Relaxed point defects in NaYS4 (P4/nbm)

Each is one defect in a periodic cell, named by the atoms that it adds and removes. Nearby atoms may have rearranged, and its site needn't be the most stable one. Unless it was free, the lattice is the bulk crystal's, which may come from another functional.

One Y vacancy (Na8S32Y7, charge -3), relaxed in r2SCAN+rVV10:
47
Lattice="5.845 5.845 -7.1494 5.845 -5.845 -7.1494 -5.845 5.845 -7.1494" pbc="T T T"
S 6.5 5.037 -19.618
Y 4.451 4.446 -17.877
S 3.651 2.251 -16.252
S 6.583 3.615 -16.197
S 2.205 5.089 -16.239
S 5.055 6.508 -16.155
S 3.618 8.023 -16.199
Na 7.307 1.461 -14.3
Na 4.359 4.424 -14.308
Na 1.462 7.306 -14.301
Na 1.462 1.46 -14.007
S -0.793 2.256 -12.451
S 2.272 3.725 -12.467
S 6.567 -0.756 -12.366
S 3.718 0.663 -12.447
S 9.462 0.739 -12.406
S 5.154 2.18 -12.405
S 0.739 5.148 -12.408
S 6.52 5.115 -12.361
S 3.68 6.563 -12.363
S -0.753 8.045 -12.365
S 2.189 9.46 -12.407
Y 4.322 -1.399 -10.727
Y 7.309 1.46 -10.727
Y -1.395 4.316 -10.728
Y 4.324 4.316 -10.726
Y 1.463 7.305 -10.727
S 3.68 -3.645 -9.091
S 6.521 -2.198 -9.095
S 6.568 3.673 -9.089
S -3.593 5.115 -9.096
S 5.121 6.512 -9.101
S -0.753 6.563 -9.09
S 2.272 -0.807 -8.989
S 5.155 0.739 -9.049
S 3.717 2.254 -9.008
S 0.655 3.727 -8.986
S 2.189 5.149 -9.049
Na 1.463 1.459 -7.445
Na 4.414 4.338 -7.16
Na 4.356 -1.504 -7.149
Na -1.432 4.426 -7.148
S 2.205 -2.171 -5.216
S 3.652 0.667 -5.203
S -0.724 2.251 -5.204
S 2.252 3.648 -5.21
Y 1.463 1.459 -3.578

One S vacancy (Na8S31Y8, charge -2), loosely relaxed in r2SCAN+rVV10:
47
Lattice="5.845 5.845 -7.1494 5.845 -5.845 -7.1494 -5.845 5.845 -7.1494" pbc="T T T"
S 6.574 5.101 -19.534
Y 4.391 4.234 -18.002
S 6.598 3.604 -16.267
S 2.22 5.107 -16.312
S 5.115 6.508 -16.265
S 3.648 8.009 -16.273
S 3.688 2.155 -16.224
Na 1.373 1.431 -14.374
Na 4.366 4.469 -14.374
Na 1.583 7.32 -14.382
Na 7.225 1.496 -14.25
S 6.248 -0.361 -12.394
S 9.483 0.676 -12.436
S 3.347 1.015 -12.412
S -0.691 2.179 -12.417
S 4.803 2.506 -12.415
S 6.58 5.104 -12.39
S 3.651 6.554 -12.418
S -0.393 7.722 -12.417
S 1.48 4.367 -11.879
Y 4.414 -1.347 -10.855
Y 7.199 1.455 -10.846
Y 1.39 1.591 -10.669
Y -1.263 4.289 -10.674
Y 4.229 4.448 -10.669
Y 1.565 7.138 -10.672
S 6.581 -2.214 -9.162
S 3.69 -3.622 -9.121
S 2.208 -0.716 -9.12
S 5.112 0.737 -9.078
S 6.554 3.654 -9.106
S -3.594 5.078 -9.108
S 3.626 2.215 -9.027
S -0.671 6.521 -9.024
S 0.727 3.631 -8.74
S 2.228 5.103 -8.745
Na 4.414 -1.578 -7.233
Na 1.572 1.403 -7.095
Na 4.426 4.262 -7.094
Na -1.479 4.484 -7.093
S 3.997 0.386 -5.265
S -0.677 2.21 -5.287
S 2.226 -2.217 -5.241
S 2.552 3.255 -5.242
S -3.615 3.631 -5.234
Y 1.609 1.434 -3.694
S -0.684 0.726 -1.972

One S vacancy (Na8S31Y8, charge -4), loosely relaxed in r2SCAN+rVV10:
47
Lattice="5.845 5.845 -7.1494 5.845 -5.845 -7.1494 -5.845 5.845 -7.1494" pbc="T T T"
S 6.57 5.098 -19.558
Y 4.407 4.202 -18.012
S 2.222 5.084 -16.374
S 4.944 6.365 -16.338
S 3.456 7.845 -16.344
S 3.727 2.135 -16.222
S 6.611 3.59 -16.24
Na 1.402 1.533 -14.351
Na 7.296 1.409 -14.268
Na 4.271 4.445 -14.334
Na 1.545 7.24 -14.349
S 6.228 -0.374 -12.43
S 9.467 0.662 -12.441
S -0.711 2.173 -12.426
S 4.782 2.531 -12.352
S 8.05 3.61 -12.406
S 3.675 6.57 -12.425
S 3.307 1.055 -12.349
S -0.344 7.672 -12.343
S 1.512 4.358 -11.93
Y 4.4 -1.313 -10.868
Y 7.145 1.442 -10.86
Y 1.293 1.635 -10.575
Y -1.285 4.194 -10.575
Y 4.231 4.541 -10.577
Y 1.669 7.092 -10.573
S 3.865 -3.477 -9.201
S 6.58 -2.193 -9.225
S 2.197 -0.707 -9.09
S 5.074 0.752 -9.071
S 6.538 3.661 -9.082
S -3.582 5.066 -9.086
S 3.597 2.273 -8.991
S -0.643 6.458 -8.988
S 0.394 3.326 -8.831
S 2.566 5.417 -8.812
Na 4.451 -1.547 -7.201
Na 1.491 1.492 -7.124
Na 4.403 4.345 -7.114
Na -1.435 4.395 -7.113
S 0.751 -0.72 -5.259
S -0.657 2.235 -5.293
S 2.585 3.263 -5.279
S -3.614 3.633 -5.259
S 4.024 0.354 -5.2
Y 1.662 1.447 -3.714
S -0.495 0.886 -2.051

One S vacancy (Na8S31Y8, charge -1, atomic moments summing to 0.6 μB), relaxed in r2SCAN+rVV10:
47
Lattice="5.845 5.845 -7.1494 5.845 -5.845 -7.1494 -5.845 5.845 -7.1494" pbc="T T T"
S 6.58 5.109 -19.531
Y 4.405 4.298 -17.959
S 6.593 3.609 -16.264
S 2.221 5.108 -16.29
S 5.123 6.522 -16.261
S 3.652 8.019 -16.268
S 3.679 2.165 -16.247
Na 1.411 1.416 -14.361
Na 4.39 4.43 -14.357
Na 1.546 7.323 -14.361
Na 7.264 1.489 -14.262
S 6.404 -0.533 -12.393
S 9.506 0.702 -12.429
S 3.448 0.912 -12.395
S -0.669 2.208 -12.421
S 4.915 2.402 -12.397
S 6.575 5.103 -12.388
S 3.627 6.527 -12.418
S -0.492 7.824 -12.398
S 1.477 4.368 -11.945
Y 4.399 -1.409 -10.81
Y 7.262 1.46 -10.807
Y 1.408 1.582 -10.685
Y -1.281 4.308 -10.694
Y 4.243 4.429 -10.692
Y 1.546 7.151 -10.687
S 3.68 -3.633 -9.116
S 6.581 -2.217 -9.139
S 2.209 -0.718 -9.118
S 5.123 0.725 -9.098
S 6.557 3.651 -9.116
S -3.599 5.083 -9.118
S 3.638 2.207 -9.045
S -0.681 6.529 -9.042
S 0.729 3.632 -8.786
S 2.228 5.104 -8.788
Na 4.402 -1.541 -7.212
Na 1.537 1.407 -7.114
Na 4.431 4.3 -7.113
Na -1.48 4.442 -7.111
S -0.702 2.187 -5.281
S 2.229 -2.213 -5.236
S 3.886 0.489 -5.249
S 2.397 3.425 -5.241
S -3.622 3.625 -5.23
Y 1.542 1.429 -3.657
S -0.693 0.717 -1.968

One S vacancy (Na8S31Y8, charge -3, atomic moments summing to 0.7 μB), loosely relaxed in r2SCAN+rVV10:
47
Lattice="5.845 5.845 -7.1494 5.845 -5.845 -7.1494 -5.845 5.845 -7.1494" pbc="T T T"
S 6.571 5.1 -19.546
Y 4.396 4.219 -18.007
S 6.602 3.599 -16.25
S 2.223 5.094 -16.345
S 5.02 6.427 -16.306
S 3.541 7.916 -16.311
S 3.71 2.142 -16.225
Na 1.391 1.483 -14.363
Na 4.324 4.456 -14.357
Na 1.559 7.272 -14.361
Na 7.265 1.435 -14.261
S 6.24 -0.37 -12.41
S 9.473 0.671 -12.438
S 3.33 1.035 -12.378
S -0.702 2.175 -12.424
S 4.794 2.519 -12.378
S 8.058 3.618 -12.398
S 3.662 6.562 -12.422
S -0.37 7.699 -12.375
S 1.491 4.363 -11.899
Y 4.409 -1.329 -10.858
Y 7.172 1.447 -10.849
Y 1.338 1.609 -10.623
Y -1.276 4.232 -10.623
Y 4.231 4.5 -10.625
Y 1.622 7.125 -10.622
S 3.786 -3.537 -9.159
S 6.579 -2.203 -9.193
S 2.203 -0.712 -9.102
S 5.091 0.748 -9.074
S 6.548 3.658 -9.091
S -3.589 5.074 -9.093
S 3.608 2.247 -9.008
S -0.653 6.488 -9.011
S 0.538 3.439 -8.798
S 2.422 5.298 -8.796
Na 4.439 -1.555 -7.209
Na 1.523 1.452 -7.11
Na 4.399 4.316 -7.107
Na -1.436 4.429 -7.107
S -0.668 2.222 -5.29
S 2.567 3.258 -5.262
S 0.743 -0.731 -5.249
S 4.011 0.37 -5.222
S -3.613 3.635 -5.247
Y 1.631 1.441 -3.701
S -0.582 0.817 -2.014

One S vacancy (Na8S31Y8, charge -5, atomic moments summing to 0.7 μB), loosely relaxed in r2SCAN+rVV10:
47
Lattice="5.845 5.845 -7.1494 5.845 -5.845 -7.1494 -5.845 5.845 -7.1494" pbc="T T T"
Y 4.434 4.19 -18.03
S 2.332 4.977 -16.391
S 4.955 6.385 -16.352
S 3.754 2.111 -16.253
S 3.427 7.827 -16.336
S 6.618 3.619 -16.232
Na 1.414 1.467 -14.365
Na 4.376 4.444 -14.365
Na 1.522 7.138 -14.362
Na 7.24 1.459 -14.237
S 0.735 -0.734 -12.41
S 6.225 -0.378 -12.447
S 9.468 0.656 -12.442
S 3.294 1.071 -12.355
S -0.719 2.178 -12.424
S 4.768 2.545 -12.362
S 8.03 3.59 -12.388
S 3.663 6.575 -12.428
S -0.349 7.678 -12.354
S 1.446 4.404 -11.93
Y 4.458 -1.3 -10.813
Y 7.123 1.388 -10.807
Y 1.304 1.702 -10.554
Y -1.328 4.197 -10.575
Y 4.169 4.532 -10.56
Y 1.666 7.142 -10.57
S 3.882 -3.446 -9.191
S 6.715 -2.321 -9.243
S 2.209 -0.67 -9.081
S 3.41 2.451 -9.055
S 6.496 3.643 -9.075
S -3.611 5.055 -9.078
S 5.28 0.549 -9.028
S -0.621 6.436 -9.011
S 0.294 3.383 -8.799
S 2.507 5.515 -8.799
Na 4.578 -1.529 -7.208
Na 1.525 1.542 -7.148
Na 4.335 4.307 -7.143
Na -1.499 4.454 -7.084
S 0.742 -0.729 -5.258
S -0.656 2.228 -5.298
S 2.581 3.263 -5.278
S 4.018 0.359 -5.211
S -3.598 3.652 -5.235
Y 1.678 1.419 -3.725
S -0.512 0.883 -2.061

One interstitial Na atom (Na9S32Y8, charge +1), loosely relaxed in r2SCAN+rVV10:
49
Lattice="5.845 5.845 -7.1494 5.845 -5.845 -7.1494 -5.845 5.845 -7.1494" pbc="T T T"
Y 4.397 4.382 -17.888
S 3.61 2.248 -16.28
S 3.635 7.969 -16.302
S 6.58 3.608 -16.203
S 2.204 5.124 -16.21
S 5.141 6.527 -16.209
Na 1.418 1.483 -14.283
Na 7.91 1.761 -14.303
Na 4.367 4.429 -14.284
Na 1.386 7.247 -14.314
Na 5.349 0.46 -14.174
S -0.727 8.066 -12.454
S 0.736 -0.688 -12.37
S 9.502 0.707 -12.354
S -0.71 2.193 -12.395
S 0.713 5.137 -12.387
S 6.542 5.117 -12.369
S 3.652 6.561 -12.396
S 6.596 -0.75 -12.275
S 3.589 0.767 -12.273
S 5.087 2.255 -12.284
S 2.189 3.656 -12.346
S 8.03 3.651 -12.349
Y -1.482 4.363 -10.785
Y 1.488 7.332 -10.783
Y 4.399 -1.45 -10.696
Y 1.423 1.501 -10.666
Y 7.294 1.455 -10.698
Y 4.354 4.419 -10.672
S -0.783 6.636 -9.437
S 3.718 -3.632 -9.146
S 6.566 -2.198 -9.058
S 2.207 -0.741 -9.042
S 5.099 0.751 -9.05
S 3.618 2.238 -9.029
S 0.648 3.713 -9.005
S 6.59 3.651 -9.038
S -3.595 5.114 -9.048
S 2.141 5.194 -9.007
Na 4.449 -1.382 -7.164
Na -1.755 3.75 -7.154
Na 1.476 1.447 -7.136
Na 4.403 4.376 -7.138
S 3.628 0.739 -5.303
S -0.697 2.183 -5.202
S 2.219 3.629 -5.24
S -3.645 3.666 -5.2
Y 1.471 1.453 -3.582
S -0.684 0.704 -1.913

One interstitial Y atom (Na8S32Y9, charge +3), relaxed in r2SCAN+rVV10:
49
Lattice="5.845 5.845 -7.1494 5.845 -5.845 -7.1494 -5.845 5.845 -7.1494" pbc="T T T"
Y 4.405 4.378 -17.891
S 3.678 7.916 -16.405
S 3.588 2.283 -16.19
S 6.589 3.584 -16.176
S 2.193 5.142 -16.203
S 5.186 6.502 -16.23
Y 5.408 0.264 -14.389
Na 1.34 1.505 -14.285
Na 8.169 1.991 -14.273
Na 4.365 4.509 -14.29
Na 1.274 7.159 -14.321
S 5.15 2.201 -12.452
S -0.724 8.078 -12.501
S 0.733 -0.658 -12.365
S 3.631 0.735 -12.406
S 9.512 0.693 -12.358
S -0.713 2.194 -12.397
S 6.534 5.14 -12.356
S 3.66 6.569 -12.383
S 2.196 3.66 -12.253
S 8.003 3.675 -12.304
S 0.724 5.141 -12.312
S 6.633 -0.784 -12.248
Y -1.51 4.353 -10.803
Y 1.515 7.371 -10.785
Y 4.403 -1.46 -10.683
Y 7.309 1.449 -10.701
Y 1.42 1.457 -10.684
Y 4.417 4.426 -10.693
S -0.859 6.737 -9.646
S 3.773 -3.669 -9.201
S 5.062 0.799 -9.102
S 3.587 2.29 -9.086
S 5.182 6.494 -9.065
S 6.556 -2.183 -9.045
S 2.227 -0.773 -9.023
S 6.656 3.639 -8.999
S -3.53 5.111 -8.996
S 0.477 3.855 -8.765
S 1.973 5.344 -8.75
Na 4.515 -1.293 -7.167
Na 1.484 1.432 -7.137
Na -2.016 3.343 -7.105
Na 4.415 4.375 -7.139
S 3.625 0.754 -5.351
S 2.24 3.598 -5.254
S -0.67 2.171 -5.169
S -3.661 3.704 -5.15
Y 1.49 1.447 -3.565

One interstitial Y atom (Na8S32Y9, charge +2, atomic moments summing to 0.6 μB), relaxed in r2SCAN+rVV10:
49
Lattice="5.845 5.845 -7.1494 5.845 -5.845 -7.1494 -5.845 5.845 -7.1494" pbc="T T T"
Y 4.405 4.387 -17.886
S 3.676 7.947 -16.372
S 3.594 2.278 -16.214
S 6.578 3.62 -16.189
S 2.209 5.138 -16.189
Y 5.535 0.172 -14.324
Na 1.38 1.486 -14.289
Na 8.051 2.002 -14.297
Na 4.379 4.473 -14.284
Na 1.291 7.167 -14.314
S -0.714 8.061 -12.482
S 0.715 -0.65 -12.358
S 3.641 0.732 -12.393
S 9.494 0.723 -12.365
S -0.711 2.204 -12.396
S 5.137 2.203 -12.402
S 6.519 5.151 -12.356
S 3.641 6.587 -12.394
S 2.2 3.647 -12.302
S 0.728 5.133 -12.329
S 2.144 9.535 -12.273
S 6.684 -0.805 -12.156
Y -1.509 4.361 -10.789
Y 1.5 7.359 -10.757
Y 4.395 -1.458 -10.701
Y 1.434 1.478 -10.682
Y 7.311 1.468 -10.696
Y 4.37 4.42 -10.684
S -0.847 6.701 -9.584
S 3.759 -3.632 -9.178
S -0.67 0.672 -9.078
S 5.075 0.763 -9.095
S 3.603 2.26 -9.063
S 6.565 -2.182 -9.039
S 2.221 -0.741 -9.048
S 6.582 3.642 -9.037
S -3.59 5.105 -9.034
S 0.573 3.815 -8.857
S 2.113 5.258 -8.888
Na 4.498 -1.329 -7.168
Na 1.472 1.432 -7.135
Na -2.092 3.503 -7.122
Na 4.418 4.381 -7.137
S 3.631 0.742 -5.339
S 2.156 -2.152 -5.158
S -0.692 2.197 -5.207
S 2.272 3.572 -5.228
Y 1.477 1.448 -3.566
S -0.676 0.684 -1.92

One interstitial S atom (Na8S33Y8, charge +2), relaxed in r2SCAN+rVV10:
49
Lattice="5.845 5.845 -7.1494 5.845 -5.845 -7.1494 -5.845 5.845 -7.1494" pbc="T T T"
S 6.555 5.106 -19.49
Y 4.359 4.388 -17.78
S 2.174 5.103 -16.275
S 3.615 2.197 -16.155
S 9.471 2.181 -16.129
S 6.547 3.636 -16.122
S 5.107 6.553 -16.132
S 3.626 8.023 -16.14
Na 1.409 1.279 -14.276
Na 7.319 1.363 -14.273
Na 4.51 4.407 -14.26
Na 1.473 7.445 -14.272
S 1.42 4.365 -13.411
S 6.56 -0.752 -12.385
S 3.737 0.542 -12.358
S 5.213 1.997 -12.368
S 2.626 3.168 -12.409
S 0.264 5.568 -12.369
S -0.855 8.188 -12.362
S 9.488 0.704 -12.327
S -0.711 2.177 -12.322
S 8.015 3.613 -12.339
S 6.556 5.114 -12.343
S 3.589 6.552 -12.316
S 2.17 9.473 -12.341
Y 7.302 1.447 -10.652
Y 4.37 -1.504 -10.631
Y 1.452 1.35 -10.619
Y -1.563 4.354 -10.64
Y 4.448 4.376 -10.646
Y 1.438 7.388 -10.613
S 6.56 -2.22 -9.132
S 3.641 2.171 -9.057
S 0.708 3.623 -9.145
S 2.182 5.108 -9.149
S -0.756 6.559 -9.055
S 2.183 -0.747 -8.976
S 5.116 0.687 -9.002
S 6.546 3.625 -9.007
S -3.666 5.11 -9.009
S 5.103 6.553 -8.992
Na 4.222 -1.529 -7.103
Na 1.409 1.526 -7.125
Na -1.416 4.32 -7.133
Na 4.299 4.416 -7.139
S 3.511 0.891 -5.219
S -0.765 2.181 -5.183
S 2.169 3.643 -5.239
Y 1.425 1.441 -3.508

One interstitial S atom (Na8S33Y8, charge -2), loosely relaxed in r2SCAN+rVV10:
49
Lattice="5.845 5.845 -7.1494 5.845 -5.845 -7.1494 -5.845 5.845 -7.1494" pbc="T T T"
S 6.363 4.941 -19.589
Y 4.346 4.32 -17.927
S 3.59 2.143 -16.425
S 6.514 3.608 -16.325
S 5.123 6.55 -16.255
S 9.478 2.209 -16.247
S 2.214 5.088 -16.21
Na 7.596 1.415 -14.33
Na 1.718 1.512 -14.312
Na 4.342 4.666 -14.329
Na 1.366 7.266 -14.311
S 5.19 2.257 -13.753
S -0.792 7.956 -12.45
S 6.55 -0.658 -12.36
S 9.505 0.716 -12.393
S -0.683 2.182 -12.432
S 2.252 3.611 -12.374
S 0.748 5.087 -12.419
S 3.63 6.599 -12.393
S 1.989 9.301 -12.434
S 3.252 0.338 -12.34
S 5.264 2.315 -11.744
Y 4.262 -1.436 -10.816
Y 1.48 1.339 -10.821
Y -1.476 4.352 -10.792
Y 1.403 7.283 -10.773
Y 7.399 1.472 -10.666
Y 4.385 4.456 -10.666
S -0.779 6.516 -9.28
S 6.559 -2.218 -9.088
S 2.152 -0.768 -9.087
S 0.695 3.641 -9.085
S -3.641 5.118 -9.064
S 2.17 5.13 -9.07
S 5.082 0.675 -9.001
S -2.16 2.231 -9.027
S 3.595 2.161 -9.005
S 6.563 3.643 -8.99
Na 4.371 -1.476 -7.2
Na 1.439 1.44 -7.201
Na 4.336 4.289 -7.16
Na -1.393 4.686 -7.161
S 3.565 0.654 -5.306
S -0.733 2.235 -5.28
S 2.154 3.66 -5.273
S 2.23 -2.183 -5.239
S 0.746 -0.701 -5.227
Y 1.423 1.436 -3.634
S -0.702 0.753 -1.878

One interstitial S atom (Na8S33Y8, charge -4), loosely relaxed in r2SCAN+rVV10:
49
Lattice="5.845 5.845 -7.1494 5.845 -5.845 -7.1494 -5.845 5.845 -7.1494" pbc="T T T"
Y 4.283 4.268 -17.973
S 6.616 3.668 -16.294
S 5.17 6.499 -16.274
S 2.203 5.214 -16.202
S 3.671 2.246 -16.116
Na 1.424 2.099 -14.367
Na 7.218 1.61 -14.294
Na 4.473 4.442 -14.294
Na 1.526 7.503 -14.257
S -0.083 10.235 -13.011
S 1.251 0.061 -12.902
S 6.395 -0.313 -12.496
S 8.071 3.59 -12.354
S 3.871 6.424 -12.367
S 9.391 0.841 -12.323
S 3.575 0.926 -12.312
S -0.8 2.34 -12.313
S 5.057 2.463 -12.29
S 2.254 3.743 -12.292
S 0.747 5.17 -12.333
S -0.645 7.887 -12.339
Y 4.525 -1.405 -10.9
Y 7.211 1.486 -10.798
Y 1.629 7.389 -10.833
Y 1.464 1.56 -10.723
Y -1.438 4.37 -10.66
Y 4.453 4.45 -10.615
S 6.533 -2.069 -9.095
S 2.279 -0.712 -9.142
S 6.635 3.613 -9.079
S 2.149 5.238 -9.131
S 3.76 -3.624 -9.038
S 5.08 0.796 -8.993
S -2.131 2.164 -9.041
S 3.598 2.282 -8.992
S 0.704 3.72 -9.005
S -3.539 5.047 -9.023
S -0.69 6.62 -9.003
Na 4.372 -1.447 -7.17
Na 1.603 1.349 -7.069
Na -1.471 4.515 -7.069
Na 3.507 4.531 -7.053
S 0.803 -0.749 -5.196
S 3.75 0.467 -5.177
S -0.429 2.039 -5.213
S 2.329 3.238 -5.078
S -3.177 3.367 -5.143
Y 1.606 1.349 -3.554
S -0.619 0.722 -1.789

One interstitial S atom (Na8S33Y8, charge +1, atomic moments summing to 0.7 μB), relaxed in r2SCAN+rVV10:
49
Lattice="5.845 5.845 -7.1494 5.845 -5.845 -7.1494 -5.845 5.845 -7.1494" pbc="T T T"
S 6.545 5.101 -19.497
Y 4.348 4.387 -17.814
S 2.18 5.102 -16.293
S 3.613 2.195 -16.151
S 9.47 2.182 -16.141
S 6.536 3.641 -16.135
S 5.106 6.551 -16.143
S 3.625 8.026 -16.144
Na 1.426 1.304 -14.264
Na 7.31 1.363 -14.269
Na 4.49 4.386 -14.259
Na 1.456 7.423 -14.261
S 1.429 4.37 -13.41
S 6.557 -0.751 -12.37
S 2.613 3.189 -12.356
S 6.555 5.115 -12.352
S 3.753 0.557 -12.335
S 9.496 0.725 -12.343
S 5.235 2.032 -12.339
S -0.707 2.207 -12.325
S 8.015 3.614 -12.35
S 0.274 5.544 -12.324
S 3.588 6.527 -12.321
S -0.871 8.173 -12.34
S 2.183 9.478 -12.346
Y 4.382 -1.502 -10.662
Y 7.308 1.429 -10.669
Y 4.46 4.36 -10.654
Y 1.45 1.347 -10.637
Y -1.58 4.369 -10.649
Y 1.438 7.39 -10.631
S 2.184 5.104 -9.15
S 6.553 -2.219 -9.144
S 3.638 2.172 -9.052
S 0.702 3.626 -9.149
S -0.753 6.558 -9.05
S 2.192 -0.751 -8.989
S 5.117 0.689 -8.998
S 6.554 3.617 -8.999
S -3.674 5.116 -9
S 5.103 6.549 -8.996
Na 4.236 -1.503 -7.106
Na 1.418 1.524 -7.122
Na -1.411 4.334 -7.125
Na 4.294 4.401 -7.128
S 3.492 0.854 -5.192
S -0.769 2.162 -5.196
S 2.172 3.638 -5.222
Y 1.42 1.457 -3.523

One interstitial S atom (Na8S33Y8, charge -1, atomic moments summing to 0.7 μB), loosely relaxed in r2SCAN+rVV10:
49
Lattice="5.845 5.845 -7.1494 5.845 -5.845 -7.1494 -5.845 5.845 -7.1494" pbc="T T T"
S 6.44 5.01 -19.59
Y 4.344 4.329 -17.93
S 3.594 2.145 -16.361
S 6.519 3.609 -16.399
S 9.453 2.194 -16.234
S 2.167 5.098 -16.25
S 5.114 6.535 -16.246
Na 7.639 1.188 -14.339
Na 1.542 1.457 -14.309
Na 4.12 4.744 -14.338
Na 1.376 7.301 -14.315
S 5.545 2.634 -13.866
S 6.535 -0.682 -12.373
S 3.383 0.461 -12.368
S 9.502 0.711 -12.37
S -0.708 2.193 -12.413
S 2.237 3.607 -12.381
S 0.736 5.081 -12.427
S 3.626 6.592 -12.362
S -0.767 7.988 -12.45
S 2.073 9.368 -12.435
S 5.147 2.214 -11.953
Y 4.306 -1.471 -10.781
Y 1.452 1.385 -10.787
Y 1.405 7.273 -10.774
Y 7.352 1.462 -10.682
Y -1.471 4.379 -10.748
Y 4.381 4.422 -10.681
S -0.774 6.515 -9.209
S 6.526 -2.22 -9.083
S 2.149 -0.77 -9.11
S 5.092 0.684 -9.056
S 3.605 2.166 -9.058
S 0.702 3.603 -9.084
S 2.179 5.085 -9.102
S -2.188 2.2 -9.038
S 6.552 3.633 -9.018
S -3.653 5.112 -9.024
Na 4.337 -1.481 -7.165
Na 1.441 1.413 -7.168
Na 4.374 4.297 -7.165
Na -1.471 4.464 -7.157
S 3.597 0.677 -5.289
S -0.725 2.212 -5.255
S 2.154 3.652 -5.279
S 2.244 -2.161 -5.129
S 0.766 -0.68 -5.122
Y 1.454 1.445 -3.59
S -0.729 0.736 -1.883

One interstitial S atom (Na8S33Y8, charge -3, atomic moments summing to 0.7 μB), loosely relaxed in r2SCAN+rVV10:
49
Lattice="5.845 5.845 -7.1494 5.845 -5.845 -7.1494 -5.845 5.845 -7.1494" pbc="T T T"
Y 4.349 4.339 -17.957
S 6.607 3.671 -16.272
S 3.672 2.261 -16.162
S 2.213 5.198 -16.2
Na 1.444 2.075 -14.385
Na 7.228 1.572 -14.277
Na 4.503 4.422 -14.28
Na 1.497 7.507 -14.239
S -0.064 10.229 -12.997
S 1.264 0.059 -12.884
S 6.427 -0.489 -12.43
S 0.75 5.181 -12.358
S 3.87 6.409 -12.357
S 3.605 0.868 -12.331
S 9.425 0.853 -12.317
S -0.794 2.356 -12.312
S 5.144 2.365 -12.296
S 8.076 3.592 -12.336
S 2.25 3.73 -12.319
S -0.691 7.939 -12.315
Y 4.441 -1.463 -10.848
Y 1.602 7.38 -10.816
Y 7.266 1.483 -10.745
Y 1.481 1.554 -10.724
Y -1.453 4.391 -10.673
Y 4.479 4.42 -10.654
S 6.547 -2.092 -9.114
S 2.262 -0.704 -9.119
S -0.67 0.686 -9.107
S 6.639 3.619 -9.087
S 2.148 5.216 -9.149
S 3.733 -3.639 -9.028
S 5.097 0.78 -9.003
S -2.146 2.177 -9.039
S 3.622 2.272 -9.007
S 0.697 3.709 -9.017
S -3.564 5.084 -9.048
S -0.698 6.623 -9.015
Na 4.357 -1.427 -7.151
Na 1.575 1.384 -7.085
Na -1.528 4.482 -7.068
Na 3.622 4.586 -7.139
S 0.808 -0.741 -5.182
S 3.678 0.542 -5.158
S -0.472 2.035 -5.215
S -3.208 3.333 -5.121
S 2.305 3.428 -5.128
Y 1.556 1.402 -3.555
S -0.631 0.718 -1.816

Na in place of one Y atom (Na9S32Y7, charge -2), relaxed in r2SCAN+rVV10:
48
Lattice="5.845 5.845 -7.1494 5.845 -5.845 -7.1494 -5.845 5.845 -7.1494" pbc="T T T"
S 6.506 5.056 -19.607
Y 4.418 4.418 -17.881
S 3.637 2.226 -16.247
S 6.568 3.614 -16.207
S 2.193 5.091 -16.238
S 5.066 6.512 -16.166
S 3.615 8.02 -16.211
Na 7.297 1.452 -14.306
Na 4.358 4.4 -14.31
Na 1.454 7.297 -14.307
Na 1.454 1.453 -14.174
S 2.245 3.69 -12.457
S 6.556 -0.756 -12.375
S 3.689 0.665 -12.448
S 9.459 0.725 -12.404
S -0.784 2.237 -12.45
S 5.137 2.176 -12.404
S 0.723 5.131 -12.407
S 6.524 5.111 -12.372
S 3.659 6.555 -12.374
S -0.753 8.036 -12.374
S 2.182 9.461 -12.405
Y 4.331 -1.428 -10.732
Na 1.451 1.449 -10.732
Y 7.298 1.451 -10.733
Y -1.426 4.33 -10.733
Y 4.333 4.33 -10.732
Y 1.453 7.296 -10.732
S 3.659 -3.653 -9.09
S 6.525 -2.209 -9.092
S 5.136 0.727 -9.059
S 6.558 3.656 -9.088
S -3.619 5.11 -9.093
S 2.183 5.133 -9.059
S 5.113 6.521 -9.096
S -0.754 6.555 -9.09
S 2.244 -0.79 -9.007
S 3.687 2.236 -9.018
S 0.661 3.693 -9.006
Na 1.457 1.456 -7.291
Na 4.353 -1.495 -7.156
Na 4.397 4.346 -7.16
Na -1.451 4.398 -7.157
S 2.194 -2.187 -5.226
S 3.637 0.676 -5.217
S -0.733 2.226 -5.219
S 2.226 3.636 -5.222
Y 1.451 1.45 -3.582

Na in place of one S atom (Na9S31Y8, charge +1), relaxed in r2SCAN+rVV10:
48
Lattice="5.845 5.845 -7.1494 5.845 -5.845 -7.1494 -5.845 5.845 -7.1494" pbc="T T T"
Y 4.444 4.365 -17.9
S 3.678 2.166 -16.288
S 6.574 3.62 -16.217
S 2.248 5.089 -16.226
S 5.15 6.537 -16.229
Na 1.529 1.51 -14.261
Na 4.333 4.318 -14.266
Na 1.78 7.94 -14.322
Na 7.237 1.389 -14.237
Na 0.585 5.292 -13.957
S 6.635 -0.789 -12.356
S 0.711 -0.679 -12.36
S 9.49 0.776 -12.384
S 5.113 2.209 -12.352
S -0.678 2.269 -12.399
S 6.527 5.135 -12.362
S 3.566 6.523 -12.4
S -0.499 7.839 -12.447
S 3.646 0.723 -12.349
S 7.982 3.633 -12.275
S 1.89 3.954 -12.112
Y 4.407 -1.445 -10.7
Y 7.294 1.441 -10.702
Y 1.471 1.557 -10.724
Y 4.28 4.367 -10.73
Y -1.431 4.323 -10.645
Y 1.527 7.273 -10.628
S 3.678 -3.661 -9.083
S 6.597 -2.24 -9.068
S 2.18 -0.704 -9.091
S -2.171 2.171 -9.09
S 6.54 3.671 -9.101
S -3.618 5.101 -9.07
S -0.691 6.526 -9.089
S 5.146 6.541 -9.077
S 5.14 0.701 -9.034
S 3.659 2.185 -8.999
S 0.717 3.647 -8.91
S 2.21 5.119 -8.907
Na 3.777 -1.767 -7.162
Na 1.432 1.427 -7.139
Na 4.42 4.411 -7.141
Na -1.384 4.454 -7.089
S 3.849 0.514 -5.296
S -0.779 2.195 -5.236
S 2.265 3.564 -5.224
S -3.631 3.714 -5.121
Y 1.472 1.403 -3.595
